Relaxed structures from a DFT study of an adatom of Se on free-standing monolayer 2H-MoS2

They can include metastable forms and reference structures, such as a clean host or a free molecule. Learned potentials proposed many of the starting structures, and made any amorphous part.

A slab (Mo36S72Se, charge +2), relaxed in r2SCAN+rVV10:
109
Lattice="19.0338 0 0 -9.5169 16.4837 0 0 0 19" pbc="T T F"
S -0.006 1.843 6.919
S 3.179 1.839 6.91
S 6.342 1.829 6.926
S 9.516 1.832 6.927
S 12.689 1.828 6.929
S 15.854 1.828 6.927
S -1.587 4.577 6.93
S 1.583 4.574 6.931
S 4.759 4.584 6.926
S 7.932 4.577 6.926
S 11.099 4.575 6.926
S 14.273 4.58 6.928
S -3.177 7.323 6.929
S -0.002 7.327 6.932
S 3.174 7.324 6.93
S 6.34 7.324 6.929
S 9.514 7.327 6.927
S 12.69 7.322 6.928
S -4.76 10.073 6.93
S -1.585 10.071 6.932
S 1.583 10.071 6.933
S 4.758 10.076 6.932
S 7.929 10.068 6.928
S 11.097 10.068 6.926
S -6.336 12.809 6.918
S -3.177 12.819 6.931
S -0.002 12.823 6.932
S 3.174 12.819 6.933
S 6.341 12.818 6.936
S 9.506 12.814 6.926
S -4.75 15.569 6.911
S -1.582 15.565 6.927
S 1.583 15.564 6.93
S 4.754 15.569 6.929
S 7.921 15.562 6.928
S -7.938 15.564 6.954
Mo 3.195 0.014 8.465
Mo 9.515 0.006 8.483
Mo 19.006 0.029 8.478
Mo 1.597 2.733 8.48
Mo 7.925 2.744 8.48
Mo 11.106 2.743 8.482
Mo 17.438 2.742 8.483
Mo 4.755 2.755 8.479
Mo 14.272 2.753 8.483
Mo -3.169 5.49 8.484
Mo -0.002 5.5 8.485
Mo 3.167 5.489 8.483
Mo 6.35 5.49 8.482
Mo 9.515 5.499 8.481
Mo 12.68 5.488 8.482
Mo -4.761 8.246 8.484
Mo -1.596 8.236 8.486
Mo 1.592 8.236 8.486
Mo 4.757 8.248 8.485
Mo 7.924 8.235 8.484
Mo 11.107 8.236 8.482
Mo -3.168 10.985 8.485
Mo -0.002 10.996 8.486
Mo 3.165 10.984 8.487
Mo 6.351 10.983 8.487
Mo 9.512 10.99 8.483
Mo 12.679 10.982 8.483
Mo -1.594 13.733 8.484
Mo 1.591 13.732 8.486
Mo 4.757 13.745 8.488
Mo 7.924 13.731 8.489
Mo 11.113 13.696 8.477
Mo -4.766 13.751 8.481
Mo -3.166 16.477 8.48
Mo 3.163 16.48 8.485
Mo 6.343 16.478 8.484
S -0.004 1.837 10.037
S 3.181 1.825 10.038
S 6.342 1.83 10.031
S 9.515 1.834 10.036
S 12.688 1.83 10.037
S 15.853 1.829 10.039
S -1.587 4.576 10.037
S 1.586 4.568 10.035
S 4.758 4.58 10.037
S 7.932 4.576 10.036
S 11.098 4.576 10.037
S 14.271 4.58 10.037
S -3.178 7.322 10.039
S -0.001 7.326 10.038
S 3.174 7.321 10.04
S 6.342 7.322 10.038
S 9.515 7.325 10.036
S 12.688 7.322 10.037
S -4.762 10.073 10.037
S -1.586 10.072 10.039
S 1.583 10.07 10.04
S 4.758 10.074 10.042
S 7.932 10.067 10.041
S 11.097 10.066 10.039
S -6.343 12.813 10.037
S -3.182 12.824 10.037
S -0.003 12.824 10.04
S 3.173 12.819 10.042
S 6.341 12.818 10.043
S 9.517 12.812 10.043
S -7.931 15.56 10
S -4.761 15.578 10.038
S -1.585 15.567 10.038
S 1.581 15.567 10.039
S 4.754 15.572 10.042
S 7.924 15.571 10.043
Se -7.913 15.56 12.09

A slab (Mo36S72Se, charge +1, net moment 1 μB), relaxed in r2SCAN+rVV10:
109
Lattice="19.0338 0 0 -9.5169 16.4837 0 0 0 19" pbc="T T F"
S -0.008 1.842 6.913
S 3.181 1.84 6.912
S 6.347 1.831 6.924
S 9.517 1.832 6.923
S 12.688 1.831 6.923
S 15.856 1.83 6.923
S -1.588 4.582 6.922
S 1.586 4.576 6.925
S 4.76 4.583 6.922
S 7.932 4.579 6.921
S 11.102 4.576 6.92
S 14.272 4.58 6.921
S -3.173 7.325 6.921
S -0.001 7.328 6.923
S 3.174 7.327 6.923
S 6.343 7.325 6.922
S 9.515 7.324 6.921
S 12.69 7.323 6.92
S -4.758 10.072 6.923
S -1.585 10.075 6.924
S 1.586 10.074 6.925
S 4.758 10.076 6.925
S 7.929 10.071 6.923
S 11.101 10.068 6.919
S -6.333 12.811 6.915
S -3.174 12.822 6.928
S -0.001 12.823 6.927
S 3.174 12.822 6.927
S 6.344 12.821 6.929
S 9.505 12.813 6.918
S -4.752 15.571 6.919
S -1.582 15.568 6.925
S 1.585 15.566 6.925
S 4.754 15.569 6.925
S 7.923 15.568 6.923
S -7.932 15.567 6.953
Mo 3.198 0.024 8.476
Mo 9.518 0.002 8.482
Mo 12.685 0 8.482
Mo 19.007 0.028 8.478
Mo 1.588 2.737 8.477
Mo 7.931 2.748 8.479
Mo 11.103 2.747 8.479
Mo 14.273 2.75 8.479
Mo 17.444 2.75 8.478
Mo 4.758 2.753 8.479
Mo -3.174 5.494 8.478
Mo -0.002 5.497 8.479
Mo 3.173 5.495 8.479
Mo 6.347 5.494 8.479
Mo 9.518 5.495 8.478
Mo 12.685 5.493 8.477
Mo -4.759 8.241 8.478
Mo -1.589 8.241 8.48
Mo 1.587 8.24 8.48
Mo 4.759 8.243 8.481
Mo 7.929 8.239 8.479
Mo 11.104 8.238 8.476
Mo -3.171 10.987 8.482
Mo 0 10.991 8.482
Mo 3.171 10.989 8.483
Mo 6.346 10.987 8.483
Mo 9.517 10.984 8.479
Mo 12.686 10.983 8.478
Mo -4.763 13.741 8.483
Mo -1.589 13.738 8.483
Mo 1.587 13.736 8.484
Mo 4.759 13.74 8.485
Mo 7.931 13.737 8.486
Mo 11.106 13.694 8.473
Mo -3.167 16.481 8.481
Mo 6.339 16.482 8.481
S -0.008 1.841 10.038
S 3.18 1.838 10.039
S 6.347 1.834 10.035
S 9.517 1.834 10.037
S 12.688 1.833 10.037
S 15.856 1.834 10.036
S -1.588 4.582 10.034
S 1.586 4.573 10.032
S 4.76 4.583 10.036
S 7.933 4.58 10.036
S 11.102 4.578 10.036
S 14.272 4.581 10.035
S -3.175 7.324 10.036
S -0.001 7.327 10.036
S 3.173 7.326 10.037
S 6.345 7.324 10.036
S 9.516 7.324 10.034
S 12.689 7.324 10.034
S -4.76 10.07 10.035
S -1.586 10.072 10.038
S 1.585 10.071 10.038
S 4.758 10.073 10.039
S 7.932 10.068 10.037
S 11.101 10.064 10.036
S -6.342 12.809 10.038
S -3.176 12.82 10.039
S -0.001 12.822 10.04
S 3.173 12.821 10.04
S 6.344 12.819 10.042
S 9.515 12.809 10.04
S -7.936 15.542 9.988
S -4.754 15.575 10.041
S -1.582 15.57 10.04
S 1.585 15.568 10.039
S 4.753 15.571 10.04
S 7.923 15.574 10.041
Se -7.94 15.516 12.088

A slab (Mo36S72Se), relaxed in r2SCAN+rVV10:
109
Lattice="19.0338 0 0 -9.5169 16.4837 0 0 0 19" pbc="T T F"
S 0.004 1.845 6.92
S 3.173 1.832 6.932
S 6.345 1.831 6.933
S 9.516 1.831 6.932
S 12.689 1.832 6.93
S 15.86 1.846 6.918
S -1.586 4.581 6.935
S 1.586 4.584 6.933
S 4.758 4.579 6.933
S 7.931 4.578 6.933
S 11.103 4.579 6.932
S 14.275 4.584 6.932
S -3.172 7.328 6.937
S -0.001 7.328 6.937
S 3.171 7.327 6.936
S 6.344 7.325 6.932
S 9.517 7.325 6.932
S 12.691 7.327 6.935
S -4.756 10.073 6.937
S -1.586 10.073 6.939
S 1.585 10.073 6.937
S 4.754 10.07 6.932
S 7.931 10.071 6.93
S 11.107 10.07 6.932
S -6.341 12.819 6.935
S -3.171 12.819 6.937
S 0 12.82 6.937
S 3.171 12.82 6.935
S 6.334 12.811 6.918
S 9.529 12.81 6.919
S -7.917 15.563 6.92
S -4.754 15.566 6.934
S -1.586 15.566 6.935
S 1.582 15.566 6.932
S 4.747 15.563 6.918
S 7.932 15.567 6.943
Mo 0.027 0.015 8.472
Mo 6.346 0 8.49
Mo 9.517 0 8.49
Mo 15.836 0.015 8.469
Mo -1.586 2.744 8.485
Mo 4.759 2.747 8.489
Mo 7.931 2.747 8.489
Mo 11.103 2.747 8.487
Mo 1.585 2.751 8.486
Mo 14.278 2.751 8.484
Mo -3.173 5.495 8.491
Mo 0.001 5.495 8.491
Mo 3.173 5.495 8.491
Mo 6.345 5.494 8.489
Mo 9.517 5.494 8.488
Mo 12.689 5.495 8.489
Mo -4.758 8.242 8.493
Mo -1.586 8.242 8.494
Mo 1.586 8.242 8.493
Mo 4.759 8.241 8.49
Mo 7.931 8.24 8.487
Mo 11.103 8.241 8.489
Mo -6.344 10.988 8.491
Mo -3.172 10.989 8.494
Mo 0.001 10.99 8.494
Mo 3.173 10.989 8.491
Mo 6.341 10.989 8.484
Mo 9.521 10.987 8.485
Mo -7.933 13.737 8.485
Mo -4.757 13.736 8.491
Mo -1.585 13.736 8.493
Mo 1.586 13.737 8.491
Mo 4.763 13.738 8.484
Mo 7.931 13.705 8.47
Mo -6.342 16.48 8.486
Mo 3.171 16.48 8.484
S 0.004 1.829 10.04
S 3.172 1.831 10.043
S 6.345 1.832 10.045
S 9.518 1.832 10.044
S 12.691 1.831 10.04
S 15.858 1.828 10.038
S -1.587 4.574 10.045
S 1.587 4.579 10.046
S 4.759 4.578 10.045
S 7.931 4.578 10.044
S 11.103 4.578 10.044
S 14.274 4.579 10.045
S -3.173 7.325 10.049
S 0 7.325 10.049
S 3.174 7.326 10.047
S 6.346 7.325 10.044
S 9.516 7.325 10.044
S 12.688 7.325 10.046
S -4.759 10.073 10.049
S 1.588 10.074 10.049
S 4.759 10.073 10.045
S 7.931 10.073 10.041
S 11.102 10.072 10.045
S -6.348 12.822 10.044
S -3.172 12.821 10.05
S 0.002 12.822 10.049
S 3.178 12.824 10.044
S 6.35 12.818 10.039
S 9.513 12.817 10.039
S -7.931 15.572 10.04
S -4.758 15.568 10.046
S -1.585 15.569 10.047
S 1.587 15.569 10.045
S 4.761 15.573 10.038
S 7.93 15.566 9.996
S -1.586 10.073 10.05
Se 7.924 15.568 12.082

A slab (Mo36S72Se, charge +1, net moment 1 μB), relaxed in HSE06:
109
Lattice="18.902 0 0 -9.451 16.3696 0 0 0 19" pbc="T T F"
S -0.009 1.822 6.915
S 3.159 1.822 6.916
S 6.303 1.818 6.919
S 9.452 1.819 6.913
S 12.601 1.819 6.913
S 15.749 1.818 6.918
S -1.578 4.549 6.913
S 1.575 4.542 6.918
S 4.728 4.549 6.913
S 7.877 4.546 6.91
S 11.026 4.545 6.909
S 14.175 4.546 6.91
S -3.15 7.275 6.91
S -0.001 7.276 6.911
S 3.151 7.276 6.911
S 6.301 7.275 6.91
S 9.451 7.273 6.909
S 12.602 7.273 6.908
S -4.725 10.001 6.913
S -1.576 10.006 6.913
S 1.575 10.005 6.913
S 4.726 10.006 6.913
S 7.875 10.001 6.913
S 11.026 9.999 6.911
S -6.292 12.724 6.916
S -3.153 12.736 6.921
S -0.002 12.735 6.916
S 3.152 12.735 6.916
S 6.304 12.736 6.921
S 9.442 12.724 6.916
S -4.723 15.467 6.926
S -1.573 15.462 6.918
S 1.575 15.461 6.915
S 4.724 15.462 6.918
S 7.874 15.467 6.926
S -7.876 15.463 6.967
Mo 3.178 0.03 8.482
Mo 6.309 0.001 8.471
Mo 9.453 0.002 8.464
Mo 12.599 0.002 8.464
Mo 15.743 0.001 8.471
Mo 18.875 0.03 8.482
Mo -1.578 2.735 8.467
Mo 1.575 2.719 8.467
Mo 4.728 2.735 8.467
Mo 7.879 2.731 8.462
Mo 11.026 2.729 8.46
Mo 14.174 2.731 8.462
Mo -0.002 5.458 8.461
Mo 3.153 5.458 8.461
Mo 6.303 5.457 8.459
Mo 9.452 5.456 8.458
Mo 12.6 5.456 8.458
Mo 15.749 5.457 8.459
Mo -4.725 8.182 8.459
Mo -1.576 8.185 8.459
Mo 1.575 8.184 8.459
Mo 4.727 8.185 8.459
Mo 7.876 8.182 8.459
Mo 11.026 8.18 8.458
Mo -3.15 10.912 8.464
Mo 0 10.914 8.462
Mo 3.151 10.914 8.462
Mo 6.301 10.912 8.464
Mo 9.451 10.904 8.464
Mo 12.601 10.904 8.464
Mo -4.728 13.642 8.474
Mo -1.576 13.644 8.467
Mo 1.575 13.643 8.464
Mo 4.726 13.644 8.467
Mo 7.879 13.642 8.474
Mo 11.026 13.595 8.471
S -0.011 1.84 10.024
S 3.161 1.84 10.024
S 6.309 1.826 10.015
S 9.454 1.822 10.011
S 12.599 1.822 10.011
S 15.743 1.826 10.015
S 1.575 4.548 10.008
S 11.026 4.548 10.007
S -1.579 4.557 10.011
S 4.73 4.557 10.011
S 7.879 4.55 10.008
S 14.173 4.55 10.008
S -3.151 7.275 10.008
S 0 7.277 10.008
S 3.151 7.277 10.008
S 6.301 7.275 10.008
S 9.451 7.272 10.006
S 12.601 7.272 10.006
S -4.724 9.995 10.01
S -1.574 10.002 10.01
S 1.575 10.002 10.009
S 4.724 10.002 10.01
S 7.874 9.995 10.01
S 11.026 9.99 10.012
S -6.292 12.71 10.021
S -3.148 12.729 10.016
S 0.001 12.731 10.012
S 3.149 12.731 10.012
S 6.298 12.729 10.016
S 9.443 12.71 10.021
S -7.877 15.418 9.972
S -4.706 15.463 10.025
S -1.565 15.462 10.017
S 1.575 15.461 10.013
S 4.716 15.462 10.017
S 7.857 15.463 10.025
Se -7.879 15.374 12.092

A slab (Mo36S72Se), relaxed in HSE06:
109
Lattice="18.902 0 0 -9.451 16.3696 0 0 0 19" pbc="T T F"
S 0.003 1.831 6.921
S 3.151 1.819 6.93
S 6.301 1.818 6.93
S 9.451 1.818 6.93
S 12.601 1.819 6.93
S 15.749 1.831 6.921
S -1.575 4.548 6.934
S 4.725 4.548 6.93
S 7.876 4.547 6.93
S 11.026 4.548 6.93
S 1.576 4.551 6.931
S 14.176 4.551 6.931
S -3.15 7.276 6.934
S 0 7.276 6.934
S 3.149 7.276 6.932
S 6.3 7.275 6.93
S 9.452 7.275 6.93
S 12.603 7.276 6.932
S -4.724 10.003 6.934
S -1.575 10.004 6.936
S 1.574 10.004 6.934
S 4.722 10.001 6.931
S 7.876 10.003 6.93
S 11.03 10.001 6.931
S -6.299 12.731 6.934
S -3.15 12.731 6.934
S 0 12.731 6.934
S 3.149 12.731 6.934
S 6.292 12.724 6.921
S 9.46 12.724 6.921
S -7.864 15.456 6.921
S -4.722 15.458 6.931
S -1.575 15.459 6.932
S 1.572 15.458 6.931
S 4.714 15.456 6.921
S 7.876 15.46 6.948
Mo 0.025 0.014 8.468
Mo 6.302 0 8.479
Mo 9.45 0 8.479
Mo 15.727 0.014 8.468
Mo -1.575 2.725 8.477
Mo 1.574 2.732 8.476
Mo 4.726 2.728 8.477
Mo 7.876 2.728 8.478
Mo 11.026 2.728 8.477
Mo 14.178 2.732 8.477
Mo -3.151 5.457 8.481
Mo 0.001 5.457 8.481
Mo 3.151 5.457 8.479
Mo 6.301 5.456 8.478
Mo 9.451 5.456 8.478
Mo 12.601 5.457 8.479
Mo -4.725 8.185 8.482
Mo -1.575 8.185 8.483
Mo 1.575 8.185 8.482
Mo 4.726 8.184 8.479
Mo 7.876 8.184 8.477
Mo 11.026 8.184 8.479
Mo -6.3 10.912 8.481
Mo -3.15 10.913 8.483
Mo 0 10.913 8.483
Mo 3.15 10.912 8.481
Mo 6.297 10.912 8.477
Mo 9.455 10.912 8.477
Mo -7.878 13.643 8.477
Mo -4.724 13.642 8.481
Mo -1.575 13.641 8.482
Mo 1.574 13.642 8.481
Mo 4.728 13.643 8.477
Mo 7.876 13.612 8.468
Mo -6.298 16.366 8.476
Mo 3.148 16.366 8.477
S 0.005 1.818 10.025
S 3.151 1.819 10.024
S 6.301 1.82 10.026
S 9.451 1.82 10.026
S 12.601 1.819 10.024
S 15.747 1.818 10.025
S -1.575 4.543 10.027
S 1.577 4.548 10.027
S 4.727 4.546 10.026
S 7.876 4.547 10.025
S 11.025 4.546 10.026
S 14.175 4.548 10.027
S -3.15 7.275 10.03
S 0 7.275 10.03
S 3.151 7.275 10.028
S 6.302 7.275 10.026
S 9.45 7.275 10.026
S 12.6 7.275 10.028
S -4.726 10.004 10.03
S -1.575 10.004 10.031
S 1.576 10.004 10.03
S 4.726 10.002 10.027
S 7.876 10.003 10.024
S 11.026 10.002 10.027
S -6.304 12.734 10.027
S -3.151 12.732 10.03
S 0.001 12.732 10.03
S 3.154 12.734 10.027
S 6.303 12.728 10.025
S 9.449 12.728 10.025
S -7.874 15.464 10.025
S -4.724 15.461 10.027
S -1.575 15.461 10.028
S 1.574 15.461 10.027
S 4.724 15.464 10.025
S 7.876 15.46 9.987
Se 7.876 15.461 12.079

A slab (Mo36S72Se, charge +2), relaxed in HSE06:
109
Lattice="18.902 0 0 -9.451 16.3696 0 0 0 19" pbc="T T F"
S -0.013 1.826 6.917
S 3.162 1.829 6.916
S 6.306 1.814 6.927
S 9.451 1.818 6.927
S 12.602 1.819 6.927
S 15.747 1.815 6.928
S 1.575 4.54 6.929
S 7.881 4.548 6.924
S 11.027 4.541 6.922
S 14.172 4.548 6.924
S -1.576 4.552 6.925
S 4.726 4.551 6.925
S -3.15 7.272 6.925
S -0.004 7.279 6.925
S 3.154 7.279 6.924
S 6.301 7.272 6.924
S 9.448 7.273 6.923
S 12.606 7.273 6.924
S -4.728 10.004 6.929
S -1.573 10.008 6.93
S 1.575 10.002 6.929
S 4.722 10.007 6.928
S 7.878 10.004 6.928
S 11.027 9.994 6.921
S -6.287 12.728 6.927
S -3.152 12.731 6.936
S -0.005 12.736 6.933
S 3.154 12.736 6.932
S 6.302 12.731 6.935
S 9.436 12.725 6.925
S -4.725 15.463 6.931
S -1.571 15.462 6.93
S 1.575 15.455 6.929
S 4.72 15.462 6.929
S 7.875 15.465 6.929
S -7.876 15.455 6.962
Mo 3.17 0.031 8.478
Mo 9.455 0.001 8.48
Mo 12.597 0.001 8.479
Mo 18.882 0.029 8.478
Mo -1.578 2.732 8.476
Mo 1.576 2.71 8.474
Mo 4.729 2.731 8.475
Mo 7.875 2.731 8.475
Mo 11.026 2.726 8.476
Mo 14.177 2.731 8.476
Mo 0 5.46 8.474
Mo 3.15 5.461 8.474
Mo 6.303 5.454 8.474
Mo 9.456 5.455 8.473
Mo 12.596 5.455 8.474
Mo 15.75 5.454 8.475
Mo -4.722 8.184 8.476
Mo -1.58 8.186 8.477
Mo 1.575 8.181 8.476
Mo 4.73 8.186 8.476
Mo 7.873 8.184 8.475
Mo 11.027 8.179 8.472
Mo -3.15 10.91 8.482
Mo 0.003 10.915 8.48
Mo 3.148 10.915 8.48
Mo 6.299 10.909 8.48
Mo 9.459 10.908 8.476
Mo 12.593 10.908 8.477
Mo -4.725 13.645 8.49
Mo -1.581 13.646 8.484
Mo 1.575 13.639 8.482
Mo 4.73 13.646 8.483
Mo 7.877 13.645 8.487
Mo 11.023 13.596 8.479
Mo -3.145 16.365 8.48
Mo 6.295 16.364 8.48
S -0.01 1.83 10.032
S 3.161 1.832 10.033
S 6.306 1.82 10.027
S 9.45 1.822 10.027
S 12.602 1.822 10.027
S 15.747 1.819 10.026
S 1.576 4.538 10.02
S 7.881 4.55 10.025
S 11.027 4.543 10.026
S 14.172 4.549 10.025
S -1.574 4.553 10.025
S 4.725 4.553 10.024
S -3.151 7.271 10.026
S -0.003 7.276 10.026
S 3.154 7.277 10.026
S 6.302 7.271 10.025
S 9.449 7.273 10.023
S 12.603 7.273 10.023
S -4.731 9.999 10.027
S -1.572 10.003 10.03
S 1.576 9.998 10.029
S 4.722 10.003 10.029
S 7.881 10 10.025
S 11.026 9.989 10.029
S -6.295 12.72 10.036
S -3.149 12.727 10.036
S -0.003 12.734 10.031
S 3.153 12.734 10.031
S 6.301 12.727 10.033
S 9.444 12.718 10.036
S -7.869 15.421 9.996
S -4.724 15.47 10.036
S -1.569 15.465 10.033
S 1.575 15.458 10.031
S 4.718 15.464 10.032
S 7.874 15.47 10.035
Se -7.845 15.359 12.084

A slab (Mo36S72Se, charge -1, net moment 1 μB), relaxed in r2SCAN+rVV10:
109
Lattice="19.0338 0 0 -9.5169 16.4837 0 0 0 19" pbc="T T F"
S 0.003 1.845 6.917
S 3.173 1.831 6.927
S 6.347 1.832 6.927
S 9.517 1.832 6.927
S 12.689 1.831 6.927
S 15.861 1.844 6.917
S -1.586 4.58 6.93
S 1.588 4.584 6.928
S 4.759 4.58 6.927
S 7.931 4.578 6.926
S 11.105 4.58 6.927
S 14.275 4.584 6.928
S -3.17 7.328 6.931
S 0 7.328 6.931
S 3.171 7.327 6.929
S 6.346 7.327 6.926
S 9.518 7.327 6.926
S 12.691 7.326 6.929
S -4.757 10.074 6.931
S -1.586 10.073 6.932
S 1.586 10.074 6.931
S 4.755 10.072 6.927
S 7.931 10.073 6.926
S 11.108 10.072 6.927
S -6.343 12.82 6.93
S -3.17 12.82 6.931
S -0.001 12.82 6.931
S 3.172 12.819 6.93
S 6.337 12.813 6.916
S 9.527 12.813 6.916
S -7.917 15.565 6.917
S -4.754 15.567 6.927
S -1.586 15.566 6.929
S 1.583 15.566 6.927
S 4.746 15.565 6.917
S 7.931 15.567 6.948
Mo 0.03 0.017 8.47
Mo 6.347 0 8.481
Mo 9.516 0 8.481
Mo 15.833 0.017 8.47
Mo -1.585 2.745 8.479
Mo 4.76 2.748 8.479
Mo 7.932 2.748 8.48
Mo 11.103 2.748 8.479
Mo 1.586 2.751 8.479
Mo 14.277 2.751 8.479
Mo -3.172 5.496 8.483
Mo 0.001 5.496 8.483
Mo 3.174 5.496 8.481
Mo 6.345 5.495 8.48
Mo 9.518 5.495 8.48
Mo 12.689 5.495 8.481
Mo -4.757 8.243 8.484
Mo -1.585 8.242 8.485
Mo 1.587 8.243 8.484
Mo 4.759 8.241 8.481
Mo 7.932 8.242 8.479
Mo 11.104 8.241 8.481
Mo -6.343 10.989 8.483
Mo -3.172 10.989 8.485
Mo 0.001 10.989 8.485
Mo 3.173 10.989 8.483
Mo 6.341 10.988 8.478
Mo 9.522 10.988 8.478
Mo -7.933 13.738 8.479
Mo -4.757 13.737 8.483
Mo -1.585 13.737 8.484
Mo 1.586 13.737 8.483
Mo 4.762 13.739 8.479
Mo 7.931 13.702 8.47
Mo -6.341 16.48 8.479
Mo 3.17 16.48 8.478
S 0.005 1.833 10.032
S 3.174 1.831 10.031
S 6.346 1.833 10.034
S 9.517 1.833 10.034
S 12.689 1.831 10.032
S 15.858 1.832 10.033
S -1.586 4.575 10.035
S 1.589 4.58 10.035
S 4.76 4.579 10.034
S 7.931 4.578 10.033
S 11.104 4.579 10.034
S 14.274 4.581 10.035
S -3.171 7.326 10.038
S 0 7.327 10.038
S 3.174 7.325 10.036
S 6.347 7.326 10.034
S 9.516 7.327 10.034
S 12.688 7.325 10.036
S -4.759 10.075 10.038
S -1.586 10.073 10.039
S 1.589 10.074 10.038
S 4.758 10.073 10.035
S 7.931 10.072 10.031
S 11.105 10.072 10.035
S -6.347 12.822 10.035
S -3.171 12.822 10.038
S 0.001 12.822 10.038
S 3.176 12.822 10.035
S 6.348 12.816 10.033
S 9.515 12.817 10.033
S -7.926 15.573 10.033
S -4.756 15.57 10.035
S -1.586 15.568 10.036
S 1.586 15.569 10.035
S 4.755 15.573 10.033
S 7.931 15.567 9.989
Se 7.931 15.564 12.084

A slab (Mo36S72Se, charge -2), relaxed in r2SCAN+rVV10:
109
Lattice="19.0338 0 0 -9.5169 16.4837 0 0 0 19" pbc="T T F"
S 7.936 15.571 6.746
S 3.171 1.831 6.85
S 6.344 1.829 6.849
S 9.519 1.829 6.849
S 12.691 1.832 6.85
S 4.756 4.579 6.849
S 11.108 4.581 6.849
S 14.282 4.578 6.849
S 3.17 7.328 6.85
S 6.343 7.328 6.85
S 9.521 7.328 6.849
S 12.695 7.329 6.849
S 4.759 10.081 6.85
S 7.932 10.074 6.849
S 11.106 10.079 6.849
S -1.585 15.564 6.85
S 1.593 15.565 6.85
S -0.005 1.81 6.859
S 15.866 1.806 6.864
S -1.586 4.565 6.854
S 1.581 4.576 6.85
S 7.932 4.579 6.85
S -3.169 7.325 6.852
S -0.001 7.325 6.852
S -4.757 10.076 6.852
S -1.585 10.074 6.851
S 1.587 10.076 6.852
S -6.356 12.827 6.854
S -3.173 12.82 6.852
S 0.003 12.82 6.852
S 3.186 12.828 6.854
S 6.365 12.836 6.862
S 9.497 12.837 6.864
S -7.951 15.574 6.859
S -4.763 15.565 6.85
S 4.783 15.577 6.861
Mo 3.177 0.008 8.407
Mo 12.683 0.012 8.407
Mo 1.596 2.747 8.407
Mo 4.758 2.747 8.403
Mo 7.931 2.745 8.404
Mo 11.105 2.748 8.403
Mo 17.449 2.737 8.411
Mo 14.262 2.752 8.407
Mo -3.167 5.493 8.408
Mo -0.003 5.492 8.408
Mo 3.169 5.496 8.405
Mo 6.343 5.495 8.404
Mo 9.52 5.496 8.404
Mo 12.696 5.497 8.405
Mo -4.755 8.244 8.406
Mo -1.585 8.243 8.407
Mo 1.585 8.243 8.406
Mo 4.755 8.247 8.405
Mo 7.933 8.242 8.403
Mo 11.109 8.246 8.405
Mo -6.343 10.994 8.408
Mo -3.171 10.989 8.407
Mo 0 10.989 8.407
Mo 3.174 10.993 8.408
Mo 6.352 10.976 8.407
Mo 9.514 10.974 8.407
Mo -4.762 13.734 8.408
Mo -1.586 13.735 8.406
Mo 1.591 13.735 8.408
Mo 4.77 13.743 8.41
Mo 11.095 13.742 8.411
Mo 7.929 13.841 8.414
Mo 6.434 16.429 8.414
Mo 9.44 16.439 8.41
Mo -3.173 16.48 8.405
Mo 0.003 16.478 8.405
S 0 1.818 9.968
S 3.173 1.832 9.961
S 6.344 1.831 9.96
S 9.519 1.831 9.959
S 12.688 1.834 9.962
S 15.862 1.816 9.966
S -1.585 4.567 9.965
S 1.583 4.576 9.963
S 4.758 4.578 9.96
S 7.932 4.579 9.957
S 11.106 4.58 9.959
S 14.28 4.578 9.965
S -3.17 7.326 9.962
S -0.001 7.325 9.962
S 3.171 7.327 9.96
S 6.345 7.327 9.959
S 9.519 7.327 9.959
S 12.693 7.328 9.961
S -4.757 10.075 9.962
S -1.585 10.074 9.962
S 1.587 10.075 9.962
S 4.76 10.078 9.964
S 7.932 10.071 9.962
S 11.105 10.077 9.965
S -6.354 12.827 9.965
S -3.173 12.82 9.962
S 0.002 12.82 9.962
S 3.185 12.828 9.964
S 6.358 12.827 9.969
S 9.504 12.828 9.966
S -7.942 15.574 9.969
S -4.762 15.566 9.963
S -1.585 15.566 9.96
S 1.591 15.566 9.964
S 4.771 15.576 9.969
S 7.935 15.57 10.088
Se 7.945 15.572 12.254
